Relaxed structures from a DFT study of Cd on B's site at the coherent twin boundary on (111) in BAs (F-43m); a rotation twin

They can include metastable forms, forms that only their symmetry keeps from distorting, and reference structures, such as a clean host or a free molecule. Many lattices were held, and may come from another functional. Learned potentials proposed many of the starting structures, and made any amorphous part.

A periodic cell with the fault and a point defect at one site (144 As, 143 B and 1 Cd atoms, charge -1), relaxed in r2SCAN:
288
Lattice="10.1538 -5.8623 0 0 11.7246 0 0 0 33.2042" pbc="T T T"
As 5.076 -2.93 2.045
As 8.462 -2.932 2.045
As -0.001 0 2.048
As 3.384 0 2.048
As 6.769 0 2.048
As 1.692 2.931 2.048
As 5.076 2.93 2.048
As 8.46 2.931 2.045
As 0.001 5.861 2.045
As 3.384 5.862 2.048
As 6.768 5.861 2.045
As 1.692 8.794 2.045
B 6.769 -3.908 2.727
B 1.692 -0.977 2.737
B 5.076 -0.977 2.737
B 8.463 -0.978 2.734
B 0 1.954 2.737
B 3.384 1.954 2.739
B 6.769 1.954 2.737
B 1.692 4.885 2.737
B 5.076 4.884 2.737
B 8.46 4.884 2.734
B 0 7.816 2.728
B 3.384 7.817 2.734
As 6.769 -3.908 4.792
As 1.692 -0.977 4.807
As 5.077 -0.977 4.807
As 8.463 -0.978 4.803
As 0 1.954 4.807
As 3.385 1.954 4.809
As 6.769 1.954 4.807
As 1.693 4.885 4.807
As 5.077 4.885 4.807
As 8.46 4.884 4.803
As 0 7.816 4.792
As 3.385 7.818 4.803
B 3.385 -1.953 5.496
B 6.771 -1.96 5.485
B 1.692 0.977 5.499
B 5.077 0.977 5.499
B 8.467 0.978 5.485
B 0.001 3.908 5.496
B 3.385 3.908 5.499
B 6.769 3.908 5.496
B 10.152 3.903 5.485
B 1.689 6.843 5.486
B 5.081 6.843 5.485
B 8.456 6.841 5.485
As 3.385 -1.952 7.566
As 6.775 -1.962 7.551
As 1.688 0.974 7.569
As 5.082 0.974 7.569
As 8.471 0.976 7.551
As 0.002 3.907 7.566
As 3.385 3.913 7.569
As 6.767 3.907 7.566
As 10.148 3.901 7.551
As 1.689 6.848 7.551
As 5.081 6.848 7.551
As 8.452 6.838 7.551
B 6.793 -0.013 8.224
B 10.131 5.849 8.224
B 3.385 5.889 8.224
B 5.08 -2.927 8.253
B 8.464 -2.936 8.253
B 3.385 -0.002 8.262
B 1.691 2.932 8.262
B 5.079 2.932 8.262
B 8.459 2.926 8.253
B 0.006 5.863 8.253
B 6.764 5.863 8.253
B 1.689 8.798 8.253
As 5.082 -2.925 10.35
As 8.464 -2.939 10.35
As 6.801 -0.018 10.299
As 8.459 2.924 10.35
As 10.123 5.844 10.299
As 0.008 5.864 10.35
As 3.385 5.898 10.299
As 6.762 5.864 10.35
As 1.687 8.799 10.35
As 3.385 -0.001 10.36
As 1.692 2.931 10.36
As 5.078 2.931 10.359
B 3.385 -1.954 11.048
B 6.779 -1.959 11.044
B 1.638 0.945 10.994
B 5.132 0.945 10.994
B 8.471 0.971 11.044
B 0 3.908 11.047
B 6.769 3.908 11.048
B 10.144 3.903 11.044
B 3.385 3.971 10.994
B 1.693 6.85 11.044
B 8.453 6.833 11.044
B 5.076 6.85 11.044
As 1.439 0.831 13.017
As 5.331 0.831 13.017
As 3.385 4.2 13.017
As 6.805 -1.994 13.127
As 3.385 -1.943 13.122
As 8.514 0.967 13.127
As 0.01 3.903 13.122
As 6.76 3.903 13.122
As 10.119 3.868 13.127
As 8.41 6.829 13.127
As 1.676 6.89 13.127
As 5.094 6.89 13.127
B 6.769 -3.909 13.814
B 10.076 -3.928 13.802
B 5.133 -1.034 13.802
B 8.475 -0.985 13.812
B 6.847 1.934 13.802
Cd 3.385 1.954 13.838
B 8.448 4.877 13.812
B 1.671 4.962 13.802
B 5.099 4.962 13.802
B 0 7.816 13.814
B 3.385 7.831 13.812
B 1.637 10.69 13.802
As 6.77 -3.908 15.894
As 1.69 -0.972 15.891
As 5.08 -0.972 15.891
As 8.469 -0.981 15.891
As 0.003 1.949 15.891
As 6.767 1.949 15.891
As 1.698 4.885 15.891
As 5.072 4.885 15.892
As 8.455 4.881 15.891
As 0 7.816 15.894
As 3.385 7.824 15.891
As 3.386 1.954 16.231
B 5.078 -2.926 16.588
B 8.466 -2.935 16.588
B 6.774 -0.003 16.585
B 8.458 2.927 16.588
B 0.006 5.86 16.588
B 3.385 5.868 16.585
B 6.764 5.86 16.588
B 10.149 5.859 16.585
B 1.691 8.799 16.588
B 3.385 -0.036 16.668
B 1.662 2.948 16.668
B 5.108 2.949 16.669
As 8.46 -2.929 18.667
As -0.001 -0.001 18.662
As 3.385 -0.042 18.715
As 6.77 -0.001 18.662
As 10.151 0 18.667
As 8.463 2.933 18.667
As 1.656 2.952 18.715
As 5.114 2.952 18.715
As 3.385 5.863 18.662
As 6.772 5.862 18.667
As 1.694 8.791 18.667
As 5.076 8.791 18.667
B 8.462 -4.884 19.356
B 6.767 -1.955 19.356
B 10.132 -1.941 19.396
B 1.688 0.974 19.366
B 5.081 0.974 19.366
B 8.461 0.979 19.356
B 3.385 3.913 19.366
B 6.792 3.921 19.396
B 1.691 6.838 19.356
B 5.078 6.838 19.356
B 3.385 9.744 19.396
B 0.002 9.77 19.356
As 8.463 -4.884 21.43
As 6.768 -1.954 21.43
As 1.69 0.975 21.435
As 5.08 0.975 21.435
As 8.461 0.978 21.43
As 3.385 3.912 21.435
As 1.692 6.838 21.43
As 5.077 6.838 21.43
As 0.002 9.771 21.43
As 10.14 -1.946 21.452
As 6.783 3.916 21.452
As 3.385 9.754 21.452
B 6.769 -3.908 22.12
B 10.151 -3.907 22.127
B 5.077 -0.98 22.126
B 8.453 -0.972 22.134
B 3.385 1.954 22.121
B 6.772 1.956 22.126
B 1.69 4.886 22.127
B 5.08 4.886 22.126
B 8.47 4.89 22.134
B 0 7.816 22.12
B 3.385 7.806 22.134
B 1.693 10.744 22.126
As 6.769 -3.908 24.19
As 5.078 -0.978 24.194
As 8.457 -0.975 24.198
As -0.001 1.953 24.194
As 3.385 1.954 24.19
As 6.77 1.954 24.194
As 1.692 4.886 24.194
As 5.077 4.886 24.194
As 8.466 4.888 24.198
As 0 7.816 24.19
As 3.385 7.811 24.197
As 1.692 10.747 24.194
B 8.46 -2.931 24.884
B 0.002 0.001 24.889
B 3.385 -0.001 24.883
B 6.767 0.001 24.889
B 10.153 0 24.884
B 1.692 2.931 24.883
B 5.077 2.931 24.883
B 8.463 2.931 24.884
B 3.385 5.86 24.889
B 6.77 5.863 24.884
B 1.692 8.792 24.884
B 5.077 8.792 24.884
As 5.077 -2.932 26.975
As 8.461 -2.932 26.975
As 0 0 26.977
As 3.384 -0.001 26.974
As 6.768 0 26.977
As 1.692 2.931 26.974
As 5.076 2.931 26.974
As 8.461 2.93 26.975
As -0.001 5.862 26.975
As 3.384 5.861 26.977
As 6.768 5.862 26.975
As 1.691 8.793 26.975
B 6.769 -3.909 27.671
B 1.692 -0.977 27.67
B 5.076 -0.977 27.67
B 8.461 -0.978 27.67
B 0 1.954 27.67
B 3.384 1.954 27.669
B 6.768 1.954 27.67
B 1.692 4.885 27.67
B 5.077 4.885 27.67
B 8.461 4.885 27.67
B 0 7.816 27.671
B 3.384 7.816 27.67
As 6.768 -3.909 29.736
As 1.691 -0.978 29.735
As 5.076 -0.978 29.735
As 8.461 -0.978 29.735
As -0.001 1.954 29.735
As 3.384 1.954 29.735
As 6.768 1.954 29.735
As 10.153 1.954 29.736
As 1.691 4.885 29.735
As 5.076 4.885 29.735
As 8.46 4.884 29.735
As 3.384 7.817 29.735
B 8.461 -4.886 30.424
B 3.384 -1.954 30.424
B 6.769 -1.954 30.424
B 1.692 0.977 30.424
B 5.076 0.977 30.424
B 8.461 0.976 30.424
B 0 3.907 30.424
B 3.384 3.908 30.424
B 6.768 3.908 30.424
B 10.153 3.908 30.424
B 1.692 6.839 30.424
B 5.076 6.839 30.424
As 3.384 -1.954 32.492
As 6.769 -1.954 32.493
As 1.692 0.977 32.493
As 5.076 0.977 32.493
As 8.461 0.976 32.493
As 0 3.907 32.492
As 3.384 3.908 32.493
As 6.768 3.907 32.492
As 10.153 3.908 32.493
As 1.692 6.839 32.493
As 5.076 6.839 32.493
As 8.461 6.839 32.493
B 5.076 -2.931 33.181
B 8.462 -2.932 33.181
B -0.001 0 33.182
B 3.384 0 33.183
B 6.769 0 33.182
B 1.692 2.931 33.183
B 5.076 2.931 33.183
B 8.46 2.931 33.181
B 0 5.861 33.181
B 3.384 5.862 33.182
B 6.768 5.861 33.181
B 1.692 8.794 33.181

A periodic cell with the fault and a point defect at one site (144 As, 143 B and 1 Cd atoms, charge -1), relaxed in r2SCAN:
288
Lattice="10.1538 -5.8623 0 0 11.7246 0 0 0 33.2042" pbc="T T T"
As 3.384 -0.297 1.938
As 1.436 3.078 1.938
As 5.333 3.078 1.938
As 0.009 0.005 2.048
As 6.759 0.005 2.047
As 3.384 5.85 2.047
As 8.409 -2.922 2.051
As 10.119 0.039 2.051
As 8.514 2.941 2.051
As 6.804 5.901 2.051
As 1.675 8.743 2.051
As 5.094 8.743 2.052
B 6.769 -3.909 2.739
B 10.076 -3.889 2.727
B 5.099 -1.055 2.727
B 8.448 -0.971 2.737
Cd 3.385 1.953 2.75
B 6.847 1.973 2.727
B 1.637 4.942 2.727
B 5.133 4.942 2.727
B 8.475 4.892 2.737
B 0 7.816 2.739
B 3.384 7.801 2.737
B 1.67 10.67 2.728
As 1.697 -0.978 4.817
As 5.071 -0.978 4.817
As 8.455 -0.975 4.816
As 0.003 1.958 4.817
As 6.766 1.958 4.817
As 1.69 4.879 4.817
As 5.079 4.879 4.817
As 8.467 4.888 4.816
As 0 7.815 4.819
As 3.384 7.808 4.816
As 6.769 7.815 4.819
As 3.384 1.953 5.144
B 8.465 -4.883 5.513
B 6.764 -1.953 5.512
B 10.149 -1.952 5.511
B 8.457 0.979 5.512
B 6.774 3.91 5.511
B 1.691 6.833 5.512
B 5.077 6.833 5.512
B 0.005 9.771 5.513
B 3.384 9.764 5.511
B 1.664 0.96 5.59
B 5.105 0.96 5.59
B 3.384 3.94 5.59
As 6.771 -1.955 7.59
As 10.152 -1.955 7.586
As 1.657 0.956 7.636
As 5.112 0.956 7.636
As 8.462 0.974 7.59
As 3.384 3.948 7.635
As 6.77 3.908 7.587
As 10.151 3.907 7.59
As 1.693 6.841 7.59
As 5.075 6.841 7.59
As 8.46 6.836 7.59
As 3.384 9.768 7.586
B 5.079 -2.931 8.281
B 8.461 -2.935 8.281
B 3.384 -0.005 8.29
B 6.791 -0.014 8.319
B 1.688 2.932 8.29
B 5.08 2.932 8.29
B 8.461 2.927 8.281
B 10.132 5.849 8.319
B 0.002 5.863 8.281
B 3.384 5.886 8.319
B 6.766 5.863 8.281
B 1.689 8.794 8.281
As 5.078 -2.93 10.376
As 8.462 -2.935 10.376
As 3.384 -0.003 10.382
As 6.781 -0.008 10.396
As 1.69 2.931 10.382
As 5.079 2.931 10.382
As 8.46 2.928 10.376
As 0.002 5.862 10.376
As 3.384 5.876 10.396
As 6.766 5.862 10.376
As 10.141 5.854 10.396
As 1.69 8.795 10.376
B 6.772 -1.96 11.081
B 10.152 -1.955 11.075
B 1.688 0.974 11.076
B 5.08 0.974 11.076
B 8.467 0.976 11.081
B 3.384 3.911 11.076
B 6.77 3.908 11.075
B 10.15 3.902 11.081
B 1.689 6.844 11.081
B 5.079 6.844 11.081
B 8.455 6.838 11.081
B 3.384 9.768 11.075
As 6.77 -1.958 13.145
As 10.153 -1.954 13.141
As 1.692 0.976 13.141
As 5.077 0.976 13.141
As 8.464 0.977 13.145
As 3.384 3.908 13.141
As 6.77 3.908 13.141
As 1.69 6.841 13.145
As 5.079 6.841 13.145
As 8.458 6.84 13.145
As -0.001 9.767 13.145
As 3.384 9.769 13.141
B 6.769 -3.909 13.839
B 10.153 -3.909 13.831
B 5.077 -0.979 13.831
B 8.461 -0.978 13.832
B 3.384 1.953 13.831
B 6.77 1.953 13.831
B 1.691 4.885 13.831
B 5.077 4.885 13.831
B 8.461 4.884 13.832
B 0 7.816 13.839
B 3.384 7.816 13.832
B 1.692 10.746 13.831
As 6.769 -3.909 15.904
As 1.692 -0.978 15.9
As 5.077 -0.978 15.9
As 8.462 -0.978 15.901
As 0 1.954 15.9
As 3.385 1.954 15.9
As 6.769 1.954 15.9
As 1.692 4.885 15.9
As 5.077 4.885 15.9
As 8.461 4.885 15.901
As 0 7.816 15.904
As 3.385 7.816 15.901
B 5.076 -2.931 16.591
B 8.462 -2.931 16.591
B 0 0 16.59
B 3.384 0 16.59
B 6.769 0 16.589
B 1.692 2.931 16.59
B 5.077 2.931 16.59
B 8.461 2.931 16.591
B 0 5.861 16.591
B 3.384 5.861 16.589
B 6.769 5.861 16.591
B 1.693 8.793 16.591
As 5.077 -2.931 18.659
As 8.462 -2.931 18.659
As 0 0 18.659
As 3.385 0 18.658
As 6.769 0 18.658
As 1.693 2.931 18.658
As 5.077 2.931 18.658
As 8.461 2.931 18.659
As 0 5.862 18.659
As 3.385 5.862 18.658
As 6.769 5.862 18.659
As 1.693 8.794 18.659
B 8.462 -4.885 19.348
B 3.385 -1.954 19.348
B 6.769 -1.954 19.348
B 1.692 0.977 19.348
B 5.077 0.977 19.348
B 8.462 0.977 19.348
B 0 3.908 19.348
B 3.385 3.908 19.348
B 6.769 3.908 19.348
B 1.693 6.839 19.348
B 5.077 6.839 19.348
B 0 9.771 19.348
As 8.462 -4.885 21.417
As 3.385 -1.953 21.416
As 6.77 -1.953 21.417
As 1.693 0.978 21.417
As 5.077 0.978 21.417
As 8.462 0.978 21.417
As 0.001 3.909 21.416
As 3.385 3.909 21.417
As 6.769 3.909 21.416
As 1.693 6.84 21.417
As 5.077 6.84 21.417
As 0 9.771 21.417
B 6.769 -3.907 22.105
B 1.693 -0.977 22.105
B 5.077 -0.977 22.105
B 8.462 -0.977 22.106
B 0 1.955 22.105
B 3.385 1.955 22.106
B 6.769 1.955 22.105
B 1.692 4.886 22.105
B 5.078 4.886 22.105
B 8.461 4.886 22.106
B 0 7.817 22.105
B 3.385 7.818 22.106
As 6.77 -3.907 24.173
As 1.694 -0.976 24.172
As 5.076 -0.976 24.172
As 8.462 -0.976 24.173
As 0.001 1.956 24.172
As 3.385 1.955 24.174
As 6.769 1.956 24.172
As 1.692 4.885 24.172
As 5.078 4.885 24.172
As 8.462 4.886 24.173
As 0 7.817 24.173
As 3.385 7.817 24.173
B 5.078 -2.93 24.863
B 8.461 -2.931 24.863
B 0.002 0.002 24.859
B 3.385 0.001 24.865
B 6.768 0.002 24.859
B 1.693 2.932 24.865
B 5.077 2.932 24.865
B 8.462 2.932 24.863
B 0 5.864 24.863
B 3.385 5.861 24.859
B 6.769 5.864 24.863
B 1.692 8.794 24.863
As 0.004 0.003 26.946
As 6.765 0.003 26.946
As 3.385 5.858 26.946
As 5.077 -2.932 26.954
As 8.461 -2.93 26.954
As 3.385 0.001 26.957
As 10.153 0.001 26.954
As 1.693 2.932 26.957
As 5.077 2.932 26.957
As 8.463 2.933 26.954
As 6.771 5.863 26.954
As 1.693 8.793 26.954
B 6.77 -3.908 27.65
B 1.692 -0.976 27.647
B 5.078 -0.976 27.647
B 8.453 -0.971 27.638
B 0 1.954 27.647
B 6.77 1.954 27.647
B 1.693 4.886 27.647
B 5.077 4.886 27.647
B 8.471 4.891 27.638
B 0 7.817 27.65
B 3.385 7.807 27.638
B 3.385 1.955 27.654
As 6.769 -3.908 29.719
As 10.153 -3.905 29.714
As 1.695 -0.98 29.714
As 5.075 -0.979 29.714
As 8.448 -0.969 29.699
As 3.385 1.954 29.726
As 6.771 1.958 29.714
As 1.689 4.885 29.714
As 5.08 4.885 29.714
As 8.476 4.894 29.699
As 0 7.817 29.719
As 3.385 7.801 29.699
B 8.465 -4.882 30.405
B 6.765 -1.953 30.405
B 10.13 -1.94 30.373
B 1.691 0.976 30.413
B 5.079 0.976 30.413
B 8.459 0.98 30.405
B 3.385 3.91 30.413
B 6.794 3.922 30.373
B 1.692 6.836 30.405
B 5.078 6.836 30.405
B 3.385 9.743 30.373
B 0.004 9.772 30.405
As 10.124 -1.937 32.429
As 6.799 3.925 32.429
As 3.384 9.736 32.429
As 8.465 -4.88 32.481
As 6.763 -1.954 32.481
As 1.692 0.976 32.488
As 5.078 0.976 32.488
As 8.458 0.982 32.481
As 3.385 3.909 32.488
As 1.689 6.834 32.481
As 5.08 6.834 32.481
As 0.006 9.771 32.481
B 3.385 -0.064 33.117
B 1.637 2.963 33.117
B 5.132 2.963 33.117
B 8.453 -2.926 33.169
B 0 0 33.175
B 6.769 0 33.175
B 10.145 0.004 33.169
B 8.47 2.937 33.169
B 3.385 5.862 33.175
B 6.778 5.866 33.169
B 1.693 8.783 33.169
B 5.076 8.783 33.169

A periodic cell with the fault and a point defect at one site (144 As, 143 B and 1 Cd atoms, charge -1), relaxed in r2SCAN:
288
Lattice="10.1538 -5.8623 0 0 11.7246 0 0 0 33.2042" pbc="T T T"
As 5.071 -2.928 2.053
As 8.46 -2.936 2.053
As 3.382 0.004 2.053
As 6.77 0 2.056
As 1.695 2.926 2.053
As 5.083 2.934 2.053
As 8.467 2.932 2.053
As 0 5.855 2.053
As 3.385 5.862 2.056
As 6.773 5.866 2.053
As 1.687 8.794 2.053
As 0.001 0 2.388
B 6.765 -3.906 2.747
B 5.073 -0.974 2.749
B 8.461 -0.983 2.749
B 3.39 1.957 2.747
B 6.775 1.956 2.75
B 1.694 4.88 2.749
B 5.082 4.889 2.75
B 0.001 7.811 2.747
B 3.38 7.818 2.75
B 1.722 -0.994 2.829
B 0.001 1.988 2.829
B 8.433 4.868 2.829
As 6.769 -3.908 4.824
As 5.079 -0.979 4.829
As 8.463 -0.975 4.829
As 3.386 1.955 4.824
As 6.767 1.954 4.829
As 1.691 4.887 4.829
As 5.076 4.883 4.829
As 0 7.815 4.824
As 3.388 7.816 4.829
As 1.728 -0.998 4.876
As 0 1.995 4.876
As 8.426 4.865 4.876
B 8.458 -4.883 5.527
B 6.772 -1.954 5.517
B 1.697 0.979 5.527
B 5.077 0.975 5.517
B 8.461 0.978 5.517
B 3.383 3.909 5.517
B 1.694 6.841 5.518
B 5.078 6.837 5.517
B 0 9.766 5.527
B 3.407 -1.967 5.556
B 0 3.933 5.556
B 6.748 3.896 5.556
As 8.459 -4.883 7.595
As 3.398 -1.962 7.61
As 6.771 -1.954 7.59
As 1.695 0.979 7.595
As 5.076 0.976 7.59
As 8.461 0.979 7.59
As 0 3.924 7.61
As 3.383 3.908 7.59
As 6.756 3.901 7.61
As 1.693 6.841 7.59
As 5.078 6.839 7.59
As 0 9.767 7.595
B 5.086 -2.936 8.295
B 8.462 -2.927 8.288
B 0 0 8.282
B 3.388 -0.002 8.288
B 6.77 0 8.282
B 1.692 2.935 8.288
B 5.069 2.927 8.295
B 8.459 2.93 8.288
B 0 5.872 8.295
B 3.385 5.863 8.282
B 6.767 5.86 8.288
B 1.696 8.793 8.288
As 5.082 -2.933 10.382
As 8.462 -2.929 10.378
As 0 0.001 10.374
As 3.386 0 10.378
As 6.77 0.001 10.375
As 1.693 2.933 10.378
As 5.073 2.929 10.382
As 8.461 2.931 10.378
As 0 5.868 10.382
As 3.385 5.863 10.375
As 6.768 5.863 10.378
As 1.694 8.793 10.378
B 8.461 -4.885 11.071
B 3.386 -1.955 11.072
B 6.771 -1.953 11.075
B 1.692 0.978 11.071
B 5.077 0.976 11.075
B 8.46 0.978 11.075
B 0 3.911 11.072
B 3.383 3.91 11.075
B 6.768 3.908 11.072
B 1.694 6.841 11.075
B 5.077 6.838 11.075
B 0 9.771 11.071
As 8.462 -4.884 13.137
As 3.385 -1.953 13.138
As 6.77 -1.952 13.139
As 1.692 0.978 13.137
As 5.077 0.977 13.139
As 8.461 0.978 13.139
As 0 3.91 13.138
As 3.384 3.91 13.139
As 6.769 3.909 13.138
As 1.693 6.84 13.139
As 5.077 6.839 13.139
As 0 9.772 13.137
B 6.769 -3.907 13.827
B 1.692 -0.976 13.826
B 5.077 -0.977 13.828
B 8.462 -0.976 13.828
B 0 1.955 13.826
B 3.384 1.955 13.827
B 6.769 1.955 13.828
B 1.692 4.886 13.828
B 5.077 4.886 13.828
B 8.461 4.886 13.826
B 0 7.817 13.827
B 3.385 7.817 13.828
As 6.769 -3.907 15.895
As 1.692 -0.976 15.895
As 5.077 -0.976 15.896
As 8.462 -0.976 15.896
As 0 1.955 15.895
As 3.385 1.955 15.895
As 6.769 1.955 15.896
As 1.692 4.886 15.896
As 5.077 4.886 15.896
As 8.462 4.886 15.895
As 0 7.817 15.895
As 3.385 7.818 15.896
B 5.077 -2.93 16.585
B 8.462 -2.931 16.585
B 0 0.001 16.585
B 3.384 0.001 16.585
B 6.769 0.001 16.585
B 1.692 2.932 16.585
B 5.077 2.932 16.585
B 8.462 2.932 16.585
B 0 5.863 16.585
B 3.385 5.863 16.585
B 6.769 5.863 16.585
B 1.692 8.795 16.585
As 5.077 -2.93 18.653
As 8.462 -2.931 18.654
As 0 0.001 18.654
As 3.385 0.001 18.654
As 6.77 0.001 18.654
As 1.693 2.932 18.654
As 5.077 2.932 18.653
As 8.462 2.932 18.654
As 0 5.863 18.653
As 3.385 5.863 18.654
As 6.77 5.863 18.654
As 1.692 8.795 18.654
B 8.462 -4.884 19.343
B 3.384 -1.953 19.343
B 6.769 -1.954 19.342
B 1.692 0.978 19.343
B 5.077 0.978 19.342
B 8.462 0.978 19.342
B 0 3.909 19.343
B 3.385 3.909 19.342
B 6.77 3.909 19.343
B 1.692 6.84 19.342
B 5.077 6.841 19.342
B 0 9.771 19.343
As 8.462 -4.884 21.413
As 3.384 -1.953 21.412
As 6.769 -1.954 21.41
As 1.693 0.978 21.413
As 5.078 0.979 21.41
As 8.463 0.977 21.41
As 0.001 3.908 21.412
As 3.386 3.909 21.41
As 6.771 3.909 21.412
As 1.692 6.84 21.41
As 5.077 6.841 21.41
As 0.001 9.771 21.413
B 6.769 -3.907 22.101
B 1.692 -0.976 22.102
B 5.077 -0.975 22.097
B 8.46 -0.977 22.098
B 0 1.954 22.102
B 3.386 1.955 22.101
B 6.771 1.954 22.098
B 1.694 4.885 22.098
B 5.077 4.888 22.098
B 8.463 4.886 22.102
B 0 7.816 22.101
B 3.383 7.816 22.098
As 6.768 -3.906 24.169
As 1.692 -0.976 24.171
As 5.077 -0.974 24.164
As 8.46 -0.979 24.164
As 0.001 1.954 24.171
As 3.388 1.956 24.169
As 6.773 1.954 24.164
As 1.695 4.884 24.164
As 5.079 4.888 24.164
As 8.463 4.886 24.171
As 0.001 7.814 24.169
As 3.383 7.816 24.164
B 5.07 -2.926 24.848
B 5.085 2.936 24.848
B 0.001 5.854 24.848
B 8.462 -2.931 24.858
B 0.001 0 24.865
B 3.386 0.001 24.858
B 6.77 0 24.859
B 1.693 2.932 24.858
B 8.462 2.931 24.858
B 3.385 5.863 24.859
B 6.769 5.863 24.858
B 1.693 8.793 24.858
As 5.063 -2.923 26.934
As 8.458 -2.932 26.949
As 3.387 0.004 26.949
As 1.697 2.931 26.949
As 5.092 2.939 26.934
As 8.465 2.928 26.949
As 0.001 5.846 26.934
As 6.768 5.866 26.949
As 1.69 8.79 26.949
As 0.001 0 26.961
As 6.77 0 26.953
As 3.385 5.862 26.953
B 6.745 -3.894 27.615
B 5.075 -0.974 27.645
B 8.461 -0.981 27.645
B 3.41 1.968 27.615
B 6.774 1.955 27.645
B 1.694 4.881 27.645
B 5.081 4.888 27.645
B 0.001 7.788 27.615
B 3.381 7.818 27.645
B 1.695 -0.978 27.653
B 0.001 1.956 27.653
B 8.461 4.884 27.653
As 6.74 -3.891 29.667
As 1.694 -0.977 29.725
As 5.074 -0.972 29.718
As 8.459 -0.983 29.718
As 0.001 1.955 29.725
As 3.415 1.971 29.667
As 6.776 1.954 29.718
As 1.696 4.88 29.718
As 5.081 4.89 29.718
As 8.461 4.885 29.725
As 0.001 7.782 29.667
As 3.379 7.816 29.718
B 8.408 -4.854 30.355
B 3.385 -1.954 30.411
B 6.761 -1.95 30.406
B 1.748 1.009 30.354
B 5.086 0.983 30.406
B 8.463 0.967 30.406
B 0.001 3.908 30.411
B 3.394 3.913 30.406
B 6.77 3.908 30.411
B 1.692 6.829 30.406
B 5.069 6.845 30.406
B 0.001 9.708 30.354
As 8.207 -4.738 32.38
As 1.947 1.124 32.38
As 0.001 9.476 32.38
As 3.375 -1.949 32.488
As 6.735 -1.914 32.492
As 8.444 0.927 32.492
As 5.13 0.987 32.492
As 0.001 3.897 32.488
As 3.42 3.948 32.492
As 6.78 3.914 32.488
As 1.71 6.789 32.492
As 5.025 6.849 32.492
B 5.065 -2.924 33.177
B 8.407 -2.874 33.168
Cd 0 0 33.198
B 3.463 0.02 33.168
B 6.77 0 33.18
B 5.091 2.939 33.177
B 8.441 2.854 33.168
B 1.749 2.988 33.168
B 0 5.847 33.177
B 3.385 5.862 33.18
B 6.692 5.882 33.168
B 1.715 8.717 33.168
